Relaxed point defects in SnSiO3 (P2/c)

Each is one defect in a periodic cell, named by the atoms that it adds and removes. Nearby atoms may have rearranged, and its site needn't be the most stable one. Unless it was free, the lattice is the bulk crystal's, which may come from another functional.

Fe in place of one Sn atom (FeO72Si24Sn23, atomic moments summing to 3.8 μB), loosely relaxed in HSE06:
120
Lattice="6.6861 0 -11.2013 11.4933 -6.9642 -0.0922 -11.4933 -6.9642 0.0922" pbc="T T T"
O 8.593 -1.858 -10.982
O 8.665 -8.668 -10.856
O 10.941 -10.045 -10.758
O 10.949 -3.098 -10.797
Si 3.482 -11.721 -10.643
Si 3.427 -4.747 -10.619
Sn 14.956 -8.231 -10.064
Si -3.778 -7.677 -10.103
Si 7.685 -7.599 -10.094
O 14.214 -6.036 -10.083
Sn 3.416 -8.158 -9.998
O 12.846 -8.371 -9.942
O 1.331 -8.344 -9.92
O 2.671 -6.02 -9.936
O 3.986 -10.71 -9.48
Si 11.851 -9.564 -9.485
O -2.825 -6.559 -9.512
O 3.895 -3.701 -9.479
Si 0.368 -9.554 -9.446
O 8.463 -6.418 -9.359
Sn 12.184 -6.098 -9.377
Sn 6.903 -10.663 -9.217
Sn 0.625 -6.059 -9.199
Sn 6.983 -3.726 -9.225
O 6.829 -8.516 -9.018
O 6.864 -1.532 -9.049
O 1.185 -10.789 -8.787
O 1.154 -3.841 -8.723
O -0.669 -8.891 -8.389
O 10.787 -8.919 -8.429
O 8.956 -10.85 -7.991
O 8.841 -3.684 -8.015
O 3.143 -8.532 -7.794
Fe -2.595 -5.884 -7.78
O 3.198 -1.59 -7.76
Sn 3.012 -10.736 -7.57
Sn 9.374 -5.987 -7.565
O 13.034 -6.469 -7.542
Sn 3.048 -3.77 -7.527
Si 9.73 -9.571 -7.369
O 1.467 -6.475 -7.377
O 6.07 -10.619 -7.283
Si -1.79 -9.401 -7.33
O 6.027 -3.772 -7.326
O 8.733 -8.365 -6.96
O -2.68 -8.108 -6.935
Si 13.854 -7.611 -6.791
O 7.373 -6 -6.785
Sn 6.655 -8.157 -6.748
Sn -4.768 -8.124 -6.661
Si 2.331 -7.625 -6.687
O -4.278 -5.987 -6.685
Si 6.567 -4.732 -6.151
Si 6.516 -11.65 -6.115
O -0.949 -9.911 -6.018
O -0.862 -3.056 -5.988
O 1.404 -8.691 -5.86
O 1.418 -1.692 -5.861
O 3.379 -13.894 -5.646
O 3.366 -6.971 -5.636
O 5.336 -5.299 -5.254
O 5.254 -12.127 -5.214
O 7.573 -10.842 -5.162
O 7.573 -3.876 -5.179
Si 0.101 -9.165 -5.019
Si 0.135 -2.206 -5.008
O 10.852 -7.885 -4.48
Si 4.344 -6.362 -4.503
Sn 11.603 -5.693 -4.49
Si -7.179 -6.3 -4.397
O 9.496 -5.546 -4.389
O -0.606 -7.874 -4.326
Sn 0.113 -5.695 -4.322
O -2.001 -5.558 -4.287
O 0.529 -10.233 -3.878
Si 8.492 -4.369 -3.916
Sn 8.818 -7.839 -3.788
O 5.117 -7.545 -3.766
Si -3.004 -4.378 -3.811
O 0.587 -3.212 -3.824
Sn -2.665 -7.821 -3.67
O -6.352 -7.466 -3.692
Sn 3.714 -3.25 -3.679
Sn 3.647 -10.176 -3.62
O 3.429 -12.386 -3.418
O 3.493 -5.44 -3.44
O -2.216 -10.091 -3.141
O -2.211 -3.132 -3.143
O 7.449 -5.053 -2.86
O -4.059 -5.048 -2.755
O 5.527 -10.152 -2.455
O 5.571 -3.176 -2.477
O -0.162 -12.355 -2.192
O -0.182 -5.374 -2.141
O 9.664 -7.472 -1.957
Sn -0.366 -10.162 -1.949
Sn -5.486 -7.874 -1.866
Sn 6.02 -7.906 -1.947
Sn -0.372 -3.168 -1.924
O -1.826 -7.467 -1.829
Si 6.374 -4.416 -1.808
O 2.824 -3.345 -1.758
O 2.742 -10.23 -1.685
Si -5.155 -4.428 -1.709
O 5.376 -5.613 -1.372
O -6.145 -5.63 -1.27
O 4.009 -7.945 -1.196
Si 10.502 -6.334 -1.221
Sn 3.267 -5.741 -1.223
O -7.523 -7.96 -1.14
Si -1.011 -6.32 -1.079
Sn -8.268 -5.765 -1.115
Si 3.239 -2.301 -0.594
Si 3.237 -9.211 -0.532
O -4.223 -10.902 -0.429
O -4.274 -3.946 -0.417
O -1.923 -12.237 -0.298
O -1.981 -5.284 -0.261
O 0.017 -0.061 -0.078
O 0.002 -6.987 -0.009

Fe in place of one Sn atom (FeO72Si24Sn23, charge -1, atomic moments summing to 3.3 μB), relaxed in HSE06:
120
Lattice="6.6861 0 -11.2013 11.4933 -6.9642 -0.0922 -11.4933 -6.9642 0.0922" pbc="T T T"
O 6.623 -7.036 -11.088
O 8.629 -1.74 -10.916
O 8.649 -8.698 -10.849
O 10.925 -3.086 -10.792
Si 3.431 -11.708 -10.681
O 10.932 -10.048 -10.721
Si 3.419 -4.785 -10.614
O 14.18 -6.052 -10.157
Sn 14.926 -8.225 -10.125
Sn 3.424 -8.217 -10.006
Si -3.793 -7.599 -10.035
Si 7.686 -7.638 -10.044
O 1.327 -8.368 -9.879
O 12.827 -8.374 -9.914
O 2.65 -6.041 -9.916
O 3.874 -10.692 -9.503
O 3.927 -3.743 -9.48
Si 0.341 -9.567 -9.43
Si 11.844 -9.573 -9.45
O -2.922 -6.452 -9.368
Sn 12.159 -6.093 -9.389
O 8.5 -6.459 -9.344
Sn 7.128 -10.766 -9.169
Sn 0.62 -6.099 -9.213
Sn 6.974 -3.707 -9.236
O 6.85 -1.519 -9.021
O 6.895 -8.576 -8.946
O 1.138 -10.813 -8.771
O 1.157 -3.845 -8.694
O -0.705 -8.904 -8.378
O 10.788 -8.923 -8.389
O 8.833 -3.74 -8.029
O 8.958 -10.84 -7.932
O 3.222 -8.568 -7.799
O 3.23 -1.567 -7.786
Sn 2.996 -10.782 -7.577
O 13.115 -6.403 -7.595
Fe -2.427 -6.061 -7.568
Sn 9.35 -6.029 -7.526
Sn 3.077 -3.749 -7.545
O 1.498 -6.553 -7.399
O 6.132 -10.674 -7.287
Si 9.736 -9.562 -7.316
Si -1.798 -9.477 -7.316
O 6.015 -3.784 -7.342
O 8.744 -8.355 -6.897
O -2.706 -8.206 -6.889
Sn 6.642 -8.225 -6.756
Si 13.889 -7.57 -6.832
O 7.34 -6.027 -6.791
Si 2.378 -7.689 -6.705
Sn -4.795 -8.132 -6.641
O -4.208 -6.02 -6.584
Si 6.548 -4.749 -6.164
Si 6.564 -11.663 -6.083
O -0.911 -10.017 -6.048
O 1.439 -8.78 -5.925
O -0.844 -3.021 -5.926
O 1.398 -1.616 -5.937
O 3.399 -13.873 -5.661
O 3.356 -7.002 -5.625
Sn -0.334 -5.74 -5.509
O 5.298 -5.295 -5.28
O 5.27 -12.11 -5.205
O 7.556 -3.889 -5.198
O 7.578 -10.813 -5.12
Si 0.097 -9.159 -5.08
Si 0.197 -2.156 -4.986
O -0.656 -7.79 -4.643
Si 4.312 -6.34 -4.502
O 10.884 -7.854 -4.446
Si -7.167 -6.284 -4.401
Sn 11.548 -5.675 -4.449
O 9.458 -5.55 -4.367
O -2.06 -5.573 -4.204
Si 8.456 -4.366 -3.911
O 0.494 -10.085 -3.822
Si -3.008 -4.348 -3.754
O 0.805 -3.104 -3.841
Sn 8.842 -7.909 -3.712
Sn -2.621 -7.692 -3.682
O -6.346 -7.457 -3.709
O 5.084 -7.505 -3.735
Sn 3.484 -3.234 -3.689
Sn 3.655 -10.161 -3.598
O 3.436 -5.41 -3.465
O 3.434 -12.378 -3.421
O -2.251 -10.096 -3.132
O -2.158 -3.123 -3.135
O 7.375 -5.035 -2.88
O -4.077 -5 -2.706
O 5.496 -3.146 -2.474
O 5.522 -10.114 -2.425
O -0.163 -12.342 -2.181
Sn -0.454 -10.093 -1.921
Sn -5.497 -7.95 -1.903
Sn 5.991 -7.845 -1.924
O -1.625 -7.484 -1.905
O 9.641 -7.441 -1.895
O -0.012 -5.316 -1.929
Sn -0.174 -3.26 -1.944
Si 6.299 -4.394 -1.831
O 2.77 -10.262 -1.663
Si -5.181 -4.398 -1.666
O 2.729 -3.323 -1.701
O 5.304 -5.594 -1.392
Sn 3.17 -5.749 -1.258
O -7.53 -7.963 -1.166
O 3.984 -7.949 -1.175
Si 10.497 -6.297 -1.197
O -6.18 -5.592 -1.243
Si -0.927 -6.304 -1.056
Sn -8.279 -5.756 -1.127
Si 3.216 -2.265 -0.57
O -4.287 -10.893 -0.453
Si 3.235 -9.225 -0.511
O -4.298 -3.937 -0.364
O -1.948 -12.182 -0.314
O -2.046 -5.371 -0.285
O -0.002 -13.913 -0.01

Fe in place of one Sn atom (FeO72Si24Sn23, charge -2, atomic moments summing to 3.8 μB), loosely relaxed in HSE06:
120
Lattice="6.6861 0 -11.2013 11.4933 -6.9642 -0.0922 -11.4933 -6.9642 0.0922" pbc="T T T"
O 6.62 -7.002 -11.095
O 8.63 -8.676 -10.862
O 8.647 -1.712 -10.9
O 10.89 -3.136 -10.785
Si 3.437 -11.745 -10.675
O 10.896 -10.059 -10.699
Si 3.434 -4.797 -10.6
O 14.157 -6.092 -10.196
Sn 14.952 -8.286 -10.101
O 1.312 -8.427 -9.959
Sn 3.345 -8.079 -10.038
Si -3.812 -7.593 -10.031
Si 7.674 -7.617 -10.049
O 12.852 -8.442 -9.918
O 2.787 -6.044 -9.829
O 3.939 -10.809 -9.47
Si 0.354 -9.597 -9.456
O 3.883 -3.678 -9.497
Si 11.815 -9.575 -9.435
Sn 12.175 -6.087 -9.394
O -3.001 -6.427 -9.327
O 8.499 -6.445 -9.348
Sn 7.059 -10.742 -9.172
Sn 6.977 -3.712 -9.231
O 6.835 -1.532 -9.033
O 6.879 -8.54 -8.944
O 1.145 -10.852 -8.792
Sn 0.235 -6 -8.849
O 1.056 -3.867 -8.619
O -0.682 -8.933 -8.384
O 10.769 -8.869 -8.398
O 8.887 -10.739 -7.97
O 8.845 -3.761 -8.045
O 3.203 -8.57 -7.812
O 3.23 -1.604 -7.774
Sn 3.034 -10.768 -7.59
O 13.134 -6.42 -7.608
Fe -2.329 -6.014 -7.574
Sn 3.046 -3.807 -7.557
Sn 9.365 -6.023 -7.533
O 6.083 -10.67 -7.276
Si -1.784 -9.498 -7.325
Si 9.71 -9.514 -7.33
O 1.547 -6.522 -7.349
O 6.011 -3.785 -7.342
O -2.712 -8.253 -6.899
O 8.74 -8.297 -6.881
Sn 6.635 -8.192 -6.759
Si 13.896 -7.587 -6.836
O 7.343 -6.012 -6.792
Sn -4.771 -8.089 -6.651
Si 2.396 -7.698 -6.692
O -4.18 -5.994 -6.63
Si 6.546 -4.74 -6.159
Si 6.569 -11.666 -6.098
O -0.896 -10.037 -6.055
O 1.446 -8.776 -5.91
O -0.863 -2.992 -5.947
O 1.393 -1.618 -5.942
O 3.4 -13.889 -5.659
O 3.407 -7.043 -5.618
Sn -0.173 -5.689 -5.528
O 5.303 -5.294 -5.271
O 5.306 -12.168 -5.2
O 7.548 -3.881 -5.191
O 7.569 -10.794 -5.136
Si 0.094 -9.158 -5.083
Si 0.176 -2.132 -4.999
O -0.659 -7.792 -4.666
O 10.857 -7.819 -4.492
Si 4.334 -6.355 -4.489
Sn 11.545 -5.656 -4.468
Si -7.158 -6.316 -4.396
O 9.453 -5.539 -4.372
O -2.044 -5.548 -4.27
Si 8.451 -4.36 -3.905
O 0.485 -10.085 -3.821
Si -2.985 -4.335 -3.795
O 0.782 -3.035 -3.823
Sn 8.83 -7.896 -3.74
Sn -2.59 -7.616 -3.731
O -6.367 -7.509 -3.699
O 5.12 -7.509 -3.721
Sn 3.502 -3.247 -3.673
Sn 3.643 -10.201 -3.58
O 3.453 -5.433 -3.451
O 3.446 -12.404 -3.416
O -2.146 -3.104 -3.171
O -2.257 -10.096 -3.125
O 7.374 -5.04 -2.877
O -4.037 -4.986 -2.725
O 5.484 -3.176 -2.455
O 5.518 -10.146 -2.407
O -0.16 -12.343 -2.195
Sn -0.471 -10.091 -1.922
Sn -5.468 -7.958 -1.894
Sn 6.004 -7.877 -1.903
O 9.66 -7.456 -1.932
O -1.624 -7.421 -1.928
O 0.023 -5.284 -1.935
Sn -0.184 -3.231 -1.938
Si 6.305 -4.413 -1.813
O 2.752 -10.266 -1.656
Si -5.155 -4.429 -1.68
O 2.708 -3.318 -1.7
O 5.315 -5.621 -1.378
O -6.136 -5.657 -1.32
O -7.515 -7.987 -1.158
O 3.988 -7.966 -1.168
Si 10.499 -6.308 -1.22
Sn 3.183 -5.767 -1.249
Si -0.915 -6.259 -1.07
Sn -8.208 -5.811 -1.079
Si 3.214 -2.279 -0.56
Si 3.216 -9.232 -0.505
O -4.28 -10.913 -0.44
O -4.316 -3.989 -0.353
O -1.961 -12.207 -0.348
O -2.007 -5.284 -0.312
O 11.491 -6.964 -0.125

Fe in place of one Sn atom (FeO72Si24Sn23, charge -3, atomic moments summing to 3.1 μB), loosely relaxed in HSE06:
120
Lattice="6.6861 0 -11.2013 11.4933 -6.9642 -0.0922 -11.4933 -6.9642 0.0922" pbc="T T T"
O 6.571 -6.956 -11.043
O 8.64 -1.746 -10.861
O 8.618 -8.595 -10.833
O 10.872 -3.197 -10.757
Si 3.442 -11.772 -10.661
O 10.826 -10.048 -10.749
Si 3.436 -4.801 -10.653
O 14.151 -6.12 -10.202
Sn 14.923 -8.332 -10.126
Sn 3.336 -8.112 -10.082
O 1.313 -8.472 -9.97
O 12.818 -8.467 -9.98
Si -3.796 -7.59 -10.006
Si 7.64 -7.572 -10.013
O 2.834 -6.089 -9.935
Si 0.355 -9.63 -9.452
Si 11.774 -9.59 -9.492
O 3.848 -3.707 -9.511
O 3.947 -10.856 -9.442
Sn 12.171 -6.096 -9.406
O -2.939 -6.443 -9.332
O 8.449 -6.394 -9.304
Sn 7.052 -10.727 -9.158
Sn 6.982 -3.702 -9.223
O 6.84 -1.51 -9.003
O 6.867 -8.521 -8.915
O 1.141 -10.878 -8.773
Sn 0.025 -6.028 -8.845
O 0.995 -3.901 -8.694
O -0.684 -8.948 -8.389
O 10.763 -8.873 -8.428
O 8.875 -10.715 -7.975
O 8.854 -3.772 -8.037
O 3.211 -8.579 -7.819
O 3.171 -1.653 -7.833
Sn 3.045 -10.762 -7.57
O 13.113 -6.449 -7.621
Sn 2.942 -3.876 -7.604
O 1.549 -6.526 -7.5
Fe -2.209 -5.977 -7.498
Sn 9.371 -6.005 -7.511
O 6.083 -10.692 -7.271
Si -1.778 -9.507 -7.317
Si 9.711 -9.499 -7.342
O 6.039 -3.789 -7.341
O -2.703 -8.281 -6.859
O 8.756 -8.277 -6.882
Si 13.899 -7.615 -6.872
Si 2.378 -7.661 -6.75
Sn 6.649 -8.185 -6.718
O -4.136 -6.001 -6.658
O 7.355 -6.016 -6.741
Sn -4.753 -8.067 -6.634
Si 6.594 -11.695 -6.107
O -0.873 -10.046 -6.058
Si 6.554 -4.729 -6.143
O -0.856 -2.987 -5.967
O 1.42 -8.719 -5.944
O 1.403 -1.625 -5.942
O -8.026 -6.968 -5.666
O 3.375 -6.976 -5.672
Sn -0.225 -5.683 -5.508
O 5.293 -5.264 -5.268
O 5.366 -12.229 -5.199
O 7.612 -10.81 -5.168
O 7.562 -3.871 -5.179
Si 0.105 -9.153 -5.089
Si 0.184 -2.139 -5.005
O -0.666 -7.81 -4.634
O 10.867 -7.822 -4.502
Si 4.313 -6.341 -4.515
Sn 11.581 -5.669 -4.461
Si -7.203 -6.307 -4.424
O 9.476 -5.53 -4.375
O -2.017 -5.544 -4.189
Si 8.481 -4.346 -3.902
O 0.527 -10.093 -3.847
O 5.117 -7.499 -3.776
Si -2.969 -4.315 -3.795
O 0.779 -3.052 -3.836
Sn 8.844 -7.884 -3.737
Sn -2.585 -7.63 -3.694
O -6.473 -7.519 -3.666
Sn 3.563 -3.23 -3.677
O 3.343 -12.364 -3.58
Sn 3.481 -10.28 -3.583
O 3.455 -5.432 -3.448
O -2.137 -3.073 -3.186
O -2.213 -10.085 -3.134
O 7.407 -5.02 -2.868
O -4.042 -4.943 -2.748
O 5.453 -10.153 -2.386
O 5.49 -3.179 -2.446
O -0.161 -12.335 -2.189
Sn 5.972 -7.945 -1.966
Sn -0.392 -10.105 -1.924
Sn -5.479 -7.888 -1.905
O 9.685 -7.457 -1.933
O -1.612 -7.399 -1.908
O 0.086 -5.29 -1.927
Sn -0.139 -3.236 -1.948
Si 6.321 -4.413 -1.809
O 2.577 -10.154 -1.679
Si -5.169 -4.417 -1.705
O 2.729 -3.245 -1.722
O -6.081 -5.699 -1.383
O 5.339 -5.626 -1.383
O 3.969 -7.935 -1.178
Si 10.518 -6.312 -1.209
Sn 3.221 -5.769 -1.249
Si -0.898 -6.227 -1.072
O -7.459 -7.959 -0.977
Si 3.143 -9.186 -0.539
Si 3.224 -2.287 -0.519
O -4.266 -10.927 -0.425
Sn -7.95 -5.862 -0.393
O -1.988 -5.198 -0.388
O -4.333 -3.976 -0.374
O -1.949 -12.23 -0.326
O 0.02 -0.006 -0.025

Fe in place of one Sn atom (FeO72Si24Sn23, charge -4, atomic moments summing to 2.5 μB), loosely relaxed in HSE06:
120
Lattice="6.6861 0 -11.2013 11.4933 -6.9642 -0.0922 -11.4933 -6.9642 0.0922" pbc="T T T"
O 6.534 -6.868 -10.982
O 8.59 -8.508 -10.903
O 10.791 -9.989 -10.777
O 10.841 -3.194 -10.797
O 8.716 -1.578 -10.762
Si 3.434 -11.811 -10.66
Si 3.388 -4.828 -10.692
O 14.153 -6.189 -10.272
Sn 3.337 -8.193 -10.157
O 2.758 -6.205 -10.224
O 1.316 -8.542 -9.981
O 12.833 -8.508 -9.972
Sn 14.952 -8.456 -10.038
Si -3.871 -7.534 -9.952
Si 7.615 -7.55 -10.001
Si 0.351 -9.699 -9.482
Si 11.752 -9.606 -9.504
O 3.92 -10.935 -9.409
Sn 12.191 -6.178 -9.442
O 3.721 -3.865 -9.42
O 8.456 -6.391 -9.284
Sn 7.294 -11.011 -9.247
O -3.243 -6.273 -9.196
Sn 7.037 -3.742 -9.212
O 6.823 -1.541 -8.985
O 6.86 -8.519 -8.943
O 1.143 -10.953 -8.826
Sn -0.067 -6.156 -8.837
O 0.923 -3.942 -8.718
O -0.675 -9.079 -8.389
O 10.768 -8.858 -8.432
O 8.987 -10.784 -8.014
O 8.865 -3.848 -7.985
O 3.202 -8.574 -7.833
O 3.203 -1.636 -7.826
Sn 2.987 -10.773 -7.578
O 13.14 -6.433 -7.643
O 1.773 -6.349 -7.613
Sn 9.352 -6.097 -7.464
Sn 2.733 -4.087 -7.538
O 6.256 -10.833 -7.37
Si 9.737 -9.537 -7.352
Fe -2.117 -6.214 -7.357
O 6.092 -3.835 -7.36
Si -1.758 -9.579 -7.298
O 8.733 -8.356 -6.889
O -2.692 -8.34 -6.882
Si 13.938 -7.596 -6.89
Sn 6.602 -8.352 -6.849
Si 2.421 -7.582 -6.795
O 7.355 -6.081 -6.691
Sn -4.756 -8.151 -6.598
O -4.049 -6.121 -6.513
Si 6.682 -11.756 -6.112
Si 6.584 -4.763 -6.142
O -0.849 -10.045 -6.017
O 1.35 -8.55 -6.012
O -0.811 -2.97 -5.975
O 1.428 -1.559 -5.918
O 3.509 -13.887 -5.791
O 3.416 -6.959 -5.674
Sn -0.252 -5.706 -5.529
O 5.302 -5.217 -5.252
O 5.394 -12.179 -5.223
O 7.675 -10.833 -5.184
O 7.593 -3.877 -5.192
Si 0.127 -9.108 -5.084
Si 0.211 -2.118 -5.009
O -0.665 -7.822 -4.53
O 10.872 -7.817 -4.499
Si 4.326 -6.3 -4.507
Si -7.186 -6.247 -4.45
Sn 11.58 -5.688 -4.484
O 9.481 -5.537 -4.365
O -1.973 -5.544 -4.101
O 0.641 -10.066 -3.886
Si 8.504 -4.334 -3.902
Sn 8.832 -7.89 -3.755
O 5.132 -7.454 -3.769
Si -2.94 -4.308 -3.778
O 0.812 -3.032 -3.841
O -6.47 -7.451 -3.665
Sn 3.516 -3.185 -3.661
O 3.337 -12.29 -3.645
Sn 3.47 -10.214 -3.631
Sn -2.576 -7.616 -3.635
O 3.449 -5.397 -3.443
O -2.122 -3.054 -3.179
O -2.161 -10.088 -3.143
O 7.413 -4.974 -2.867
O -4.052 -4.906 -2.752
O 5.453 -10.092 -2.411
O 5.482 -3.138 -2.42
O -0.14 -12.339 -2.193
Sn -0.307 -10.11 -1.955
Sn 5.996 -7.907 -1.973
O 9.66 -7.432 -1.954
Sn -5.493 -7.829 -1.895
O 0.117 -5.257 -1.899
Sn -0.1 -3.2 -1.941
O -1.648 -7.337 -1.834
Si 6.325 -4.374 -1.806
O 2.572 -10.088 -1.72
Si -5.184 -4.361 -1.722
O 2.647 -3.109 -1.707
O -6.116 -5.629 -1.404
O 5.349 -5.597 -1.396
O 3.97 -7.874 -1.198
Si 10.502 -6.303 -1.224
Sn 3.246 -5.747 -1.229
O -7.433 -7.901 -0.958
Si -0.901 -6.156 -1.041
Si 3.125 -9.121 -0.572
Si 3.213 -2.2 -0.498
O -4.263 -10.926 -0.409
O -1.965 -5.075 -0.39
O -4.343 -3.924 -0.39
O -1.944 -12.203 -0.341
Sn -7.94 -5.791 -0.349
O -0.032 -0.036 -0.029
